Relaxed surfaces of Zn4BeS5 (I-4m2)

Miller indices refer to the conventional cell with roughly a = 3.8 Å, c = 26.9 Å. A slab's termination, or an adsorbate's site, needn't be the most stable one. Unless it was free, the lattice is the bulk crystal's, which may come from another functional.

A (1 1 10) slab (6 Be, 30 S and 24 Zn atoms), relaxed in r2SCAN:
60
Lattice="5.2692 0 0 0 18.73 0 0 0 23.6035" pbc="T T F"
S 3.973 5.545 6.841
S 3.946 9.426 6.817
S 3.913 13.279 6.967
S 4.13 1.624 7.058
Zn 4.98 7.496 7.37
Zn 4.959 11.342 7.432
S 3.836 17.03 7.352
Zn 5.022 3.65 7.472
Zn 4.965 15.123 7.683
Be 4.989 18.654 7.758
Zn 2.749 5.616 8.802
Zn 2.714 9.445 8.776
Zn 2.723 1.756 8.887
S 1.405 7.524 8.891
S 1.384 11.353 8.949
Zn 2.709 13.268 8.944
S 1.446 3.701 8.986
S 1.367 18.592 9.017
Be 2.661 16.871 9.081
S 1.361 15.15 9.226
S 4.035 5.659 10.781
Zn 0.086 7.575 10.828
S 4.011 9.48 10.753
S 4.003 16.746 10.833
S 4.015 1.85 10.871
Zn 0.1 3.749 10.909
Zn 0.059 11.397 10.876
S 3.988 13.304 10.937
Be 0.044 15.018 10.955
Zn 0.053 18.666 10.958
Zn 2.688 9.529 12.645
Be 2.678 13.177 12.649
Zn 2.735 5.716 12.695
S 1.381 7.615 12.733
S 1.353 14.891 12.666
Zn 2.693 16.798 12.728
Zn 2.72 1.89 12.776
S 1.401 3.806 12.822
S 1.368 11.449 12.771
S 1.376 18.716 12.851
S 3.995 13.045 14.378
Be 0.026 11.324 14.523
S 4.081 5.765 14.618
S 4.002 9.603 14.586
S 4.04 1.941 14.712
Zn 0.088 7.709 14.717
Zn 0.074 14.927 14.659
S 4.018 16.842 14.655
Zn 0.08 0.02 14.827
Zn 0.114 3.849 14.801
Be 2.355 9.541 15.846
Zn 2.33 13.072 15.92
Zn 2.387 5.815 16.131
Zn 2.345 1.969 16.234
Zn 2.324 16.853 16.172
S 1.202 11.165 16.252
S 1.496 7.842 16.546
S 1.279 14.916 16.637
S 1.311 0.039 16.786
S 1.338 3.92 16.763

A (100) slab (6 Be, 30 S and 24 Zn atoms), relaxed in r2SCAN:
60
Lattice="3.7259 0 0 0 26.6294 0 0 0 23.2548" pbc="T T F"
S 0 3.944 6.736
S 0 19.908 6.743
S 0 9.555 6.846
S 0 14.251 6.974
S 0 25.551 6.976
Zn 1.863 2.837 7.318
Zn 1.863 18.811 7.337
Zn 1.863 8.429 7.387
Zn 1.863 24.403 7.413
Be 1.863 13.483 7.555
Zn 0 5.247 8.638
Zn 0 21.214 8.648
S 1.863 1.117 8.806
S 1.863 6.641 8.793
Zn 0 10.722 8.836
Zn 0 15.697 8.779
S 1.863 17.093 8.828
S 1.863 22.604 8.782
Be 0 26.607 8.776
S 1.863 12.098 9.07
S 0 3.913 10.606
S 0 19.886 10.612
S 0 25.435 10.612
Zn 1.863 2.523 10.674
S 0 9.318 10.727
Zn 1.863 18.495 10.72
Zn 1.863 24.015 10.673
Zn 1.863 7.922 10.766
S 0 14.412 10.767
Be 1.863 13.271 10.854
Be 0 26.585 12.401
S 1.863 1.097 12.487
Zn 0 5.181 12.535
Zn 0 21.237 12.489
S 1.863 22.632 12.528
S 1.863 6.571 12.643
Zn 0 10.7 12.581
S 1.863 12.12 12.643
Zn 0 15.837 12.581
S 1.863 17.228 12.649
S 0 25.413 14.185
S 0 3.778 14.427
S 0 14.432 14.449
Zn 1.863 24.037 14.419
Zn 1.863 2.383 14.476
S 0 9.289 14.473
Be 1.863 13.292 14.479
S 0 19.956 14.462
Zn 1.863 7.899 14.607
Zn 1.863 18.562 14.617
Be 0 0.168 15.7
Zn 0 11.088 15.842
Zn 0 5.497 15.918
Zn 0 16.151 15.937
Zn 0 21.744 15.867
S 1.863 0.936 16.281
S 1.863 12.236 16.278
S 1.863 22.869 16.409
S 1.863 6.593 16.511
S 1.863 17.258 16.519

A (101) slab (3 Be, 15 S and 12 Zn atoms), relaxed in r2SCAN with the first 10 atoms held:
30
Lattice="3.7259 0 0 -1.863 13.4444 0 0 0 24.434" pbc="T T F"
Zn 0 4.708 10.66
S 1.863 6.077 10.852
Zn 0 10.184 11.426
S 1.863 11.562 11.619
Zn 1.863 1.711 12.122
S 0 3.081 12.313
Zn 1.863 7.188 12.888
S 0 8.557 13.08
Be 1.863 12.412 13.619
S 1.863 0.075 13.774
S 1.863 6.748 6.956
Zn 0 5.613 7.34
S 1.863 12.141 7.968
Zn 0 10.943 8.232
S 0 3.609 8.45
Zn 1.863 2.401 8.858
Zn 1.863 7.663 9.126
S 0 9.007 9.368
Be 1.863 12.87 9.938
S 1.863 0.567 10.076
Zn 0 4.093 14.544
S 1.863 5.531 14.519
Zn 0 9.628 15.231
S 1.863 10.998 15.173
Zn 1.863 1.281 15.974
S 0 2.58 16.175
Zn 1.863 7.05 16.22
Be 1.863 12.265 16.828
S 0 8.08 16.925
S 0 12.915 17.465

A (116) slab (5 Be, 25 S and 20 Zn atoms), relaxed in r2SCAN:
50
Lattice="5.2692 0 0 0 15.4839 0 0 0 26.679" pbc="T T F"
S 3.829 2.467 7.204
Zn 0.017 3.936 7.737
Zn 4.943 0.803 8.303
S 4.053 14.259 8.356
S 1.496 5.196 8.593
Zn 2.656 3.257 9.163
S 3.811 11.156 9.438
Be 4.96 12.812 9.452
S 1.4 1.338 9.678
S 3.943 7.431 9.946
Zn 2.68 14.898 10.12
Zn 4.972 9.39 10.18
Zn 0.089 5.705 10.45
S 1.338 13.086 10.669
S 4.06 3.737 10.958
Be 2.651 11.429 11.165
Zn 0.047 1.856 11.534
S 1.372 9.78 11.663
Zn 2.757 7.874 11.87
S 3.986 0.007 11.995
S 1.382 6.057 12.348
Zn 0.03 13.635 12.534
Zn 2.706 4.218 12.805
S 3.982 11.756 12.888
S 1.4 2.363 13.339
Be 0.054 10.105 13.339
S 3.982 8.453 13.791
Zn 2.706 0.507 13.874
Zn 0.03 6.574 14.145
S 1.382 14.152 14.331
S 3.986 4.718 14.684
Zn 2.757 12.335 14.809
S 1.372 10.429 15.016
Zn 0.047 2.869 15.145
Be 2.651 8.78 15.514
S 4.06 0.988 15.721
S 1.338 7.123 16.01
Zn 0.089 14.504 16.229
Zn 4.972 10.819 16.499
Zn 2.68 5.311 16.559
S 3.943 12.778 16.733
S 1.4 3.387 17.001
Be 4.96 7.397 17.227
S 3.811 9.053 17.241
Zn 2.656 1.468 17.516
S 1.496 15.013 18.086
S 4.053 5.95 18.323
Zn 4.943 3.922 18.376
Zn 0.017 0.789 18.942
S 3.829 2.258 19.475
